Relaxed structures: Fm-3m ScS(100) on P-3m1 Ni2In3(0001)

6 cells of ScS(100) on 5 of Ni2In3(0001), with [01-1] along [1-100]; the film is strained by +3.0% and −0.9% in the plane and −0.1% along its normal. The learned potential PET-MAD placed the film on the substrate, for up to three pairs of terminations. DFT then relaxed up to 6 Å on each side of the interface, with the rest of the substrate held and the rest of the film rigid, and the same atoms of each slab alone.

The interface (45 In, 30 Ni, 30 S and 30 Sc atoms), relaxed in r2SCAN+rVV10:
135
Lattice="0 7.5813 0 -10.9427 -3.7907 0 0 0 40.96" pbc="T T F"
In -10.936 -1.264 6.773
In -6.559 -1.264 6.773
In -8.747 2.527 6.773
In -4.37 2.527 6.773
In -2.182 6.318 6.773
Ni -8.75 -2.528 7.856
Ni -10.939 1.262 7.856
Ni -6.562 1.262 7.856
Ni -2.185 1.262 7.856
Ni -4.373 5.053 7.856
In -8.753 -0.002 8.568
In -4.376 -0.002 8.568
In -10.941 3.789 8.568
In -6.564 3.789 8.568
In -2.187 3.789 8.568
Ni -6.565 -1.265 9.427
Ni -8.754 2.526 9.427
Ni -4.377 2.526 9.427
Ni 0 2.526 9.427
Ni -2.188 6.316 9.427
In -8.754 -2.528 10.468
In -6.565 1.263 10.468
In -2.188 1.263 10.468
In -4.377 5.054 10.468
In 0 5.054 10.468
In -6.566 -1.264 12.018
In -8.754 2.527 12.018
In -4.377 2.527 12.018
In 0 2.527 12.018
In -2.188 6.318 12.018
Ni -8.754 -2.527 13.136
Ni -6.566 1.264 13.136
Ni -2.188 1.264 13.136
Ni -4.377 5.054 13.136
Ni 0 5.054 13.136
In -8.754 0 13.88
In -4.377 0 13.88
In 0 0 13.88
In -6.566 3.791 13.88
In -2.188 3.791 13.88
Ni -6.566 -1.264 14.625
Ni -8.754 2.527 14.625
Ni -4.377 2.527 14.625
Ni 0 2.527 14.625
Ni -2.188 6.318 14.625
In -8.754 -2.527 15.742
In -6.566 1.264 15.742
In -2.188 1.264 15.742
In -4.377 5.054 15.742
In 0 5.054 15.742
In -6.563 -1.269 17.295
In -8.737 2.524 17.299
In -2.18 6.307 17.265
In -10.933 -1.275 17.35
In -4.366 2.516 17.351
Ni -2.187 1.23 18.341
Ni -8.747 -2.533 18.375
Ni -6.567 1.253 18.374
Ni -4.369 5.064 18.379
Ni -0.003 5.063 18.376
In -10.912 -3.769 19.245
In -8.779 0.023 19.204
In -6.527 3.814 19.197
In -2.181 3.791 19.18
In -4.394 0.02 19.251
Ni -2.178 6.362 19.796
Ni -6.574 -1.223 19.887
Ni -8.726 2.568 19.893
Ni -10.913 -1.265 20.13
Ni -4.376 2.525 20.125
In -2.177 1.29 20.936
In -8.66 -2.467 21.01
In -6.632 1.337 21.006
In -4.31 5.082 21.007
In -0.042 5.087 21.005
Sc -4.093 2.419 23.003
Sc -0.294 2.422 23
Sc -7.659 -1.498 23.693
Sc -7.684 2.307 23.678
S -9.442 0.37 23.773
S -5.757 0.375 23.776
S -2.202 0.361 23.777
S -2.195 4.108 23.751
S -9.587 4.172 23.774
S -5.889 4.161 23.765
Sc -4.008 6.024 23.776
Sc -0.391 6.029 23.771
S -7.657 -1.545 26.304
Sc -9.486 0.341 26.33
Sc -5.852 0.362 26.317
Sc -2.198 0.36 26.337
S -7.677 2.247 26.299
S -4.024 2.244 26.292
S -0.37 2.242 26.293
Sc -9.486 4.15 26.314
Sc -5.848 4.136 26.326
Sc -2.192 4.123 26.327
S -4.013 6.025 26.338
S -0.378 6.027 26.337
Sc -7.667 -1.55 28.921
S -9.491 0.345 28.921
S -5.843 0.345 28.921
S -2.196 0.345 28.921
Sc -7.667 2.241 28.921
Sc -4.02 2.241 28.921
Sc -0.372 2.241 28.921
S -9.491 4.136 28.921
S -5.843 4.136 28.921
S -2.196 4.136 28.921
Sc -4.02 6.031 28.921
Sc -0.372 6.031 28.921
S -7.667 -1.553 31.458
Sc -9.488 0.344 31.533
Sc -5.841 0.344 31.533
Sc -2.193 0.344 31.533
S -7.667 2.238 31.458
S -4.019 2.237 31.458
S -0.372 2.237 31.458
Sc -9.488 4.135 31.533
Sc -5.841 4.135 31.533
Sc -2.193 4.135 31.533
S -4.019 6.028 31.458
S -0.372 6.028 31.458
Sc -7.666 -1.553 33.917
Sc -7.666 2.237 33.917
Sc -4.018 2.237 33.917
Sc -0.371 2.237 33.917
Sc -4.018 6.028 33.917
Sc -0.371 6.028 33.917
S -9.489 0.342 34.209
S -5.842 0.342 34.209
S -2.194 0.342 34.209
S -9.489 4.133 34.209
S -5.842 4.133 34.209
S -2.194 4.133 34.209

The strained slab of Fm-3m ScS(100) alone (30 S and 30 Sc atoms), relaxed in r2SCAN+rVV10:
60
Lattice="0 7.5813 0 -10.9427 -3.7907 0 0 0 24" pbc="T T F"
S -9.491 0.34 6.684
S -5.844 0.34 6.684
S -2.196 0.34 6.684
S -9.491 4.131 6.684
S -5.844 4.131 6.684
S -2.196 4.131 6.684
Sc -7.668 -1.555 7.009
Sc -7.668 2.235 7.009
Sc -4.019 2.235 7.009
Sc -0.373 2.236 7.008
Sc -4.019 6.026 7.008
Sc -0.373 6.026 7.009
Sc -9.491 0.342 9.358
Sc -5.844 0.341 9.358
Sc -2.197 0.341 9.358
Sc -9.491 4.131 9.358
Sc -5.844 4.132 9.358
Sc -2.197 4.132 9.358
S -7.668 -1.554 9.46
S -7.667 2.237 9.46
S -4.02 2.237 9.46
S -0.372 2.236 9.46
S -4.02 6.027 9.46
S -0.373 6.027 9.46
Sc -7.668 -1.551 12.004
S -9.492 0.344 12.004
S -5.844 0.344 12.004
S -2.196 0.344 12.004
Sc -7.668 2.239 12.004
Sc -4.02 2.239 12.004
Sc -0.373 2.239 12.004
S -9.492 4.135 12.004
S -5.844 4.135 12.004
S -2.196 4.135 12.004
Sc -4.02 6.03 12.004
Sc -0.373 6.03 12.004
S -7.668 -1.555 14.541
S -7.668 2.236 14.541
S -4.02 2.236 14.541
S -0.373 2.236 14.541
S -4.02 6.027 14.541
S -0.373 6.027 14.541
Sc -9.489 0.342 14.616
Sc -5.841 0.342 14.616
Sc -2.194 0.342 14.616
Sc -9.489 4.133 14.616
Sc -5.841 4.133 14.616
Sc -2.194 4.133 14.616
Sc -7.667 -1.555 17
Sc -7.667 2.236 17
Sc -4.019 2.236 17
Sc -0.372 2.236 17
Sc -4.019 6.026 17
Sc -0.372 6.026 17
S -9.49 0.341 17.292
S -5.843 0.341 17.292
S -2.195 0.341 17.292
S -9.49 4.131 17.292
S -5.843 4.131 17.292
S -2.195 4.131 17.292
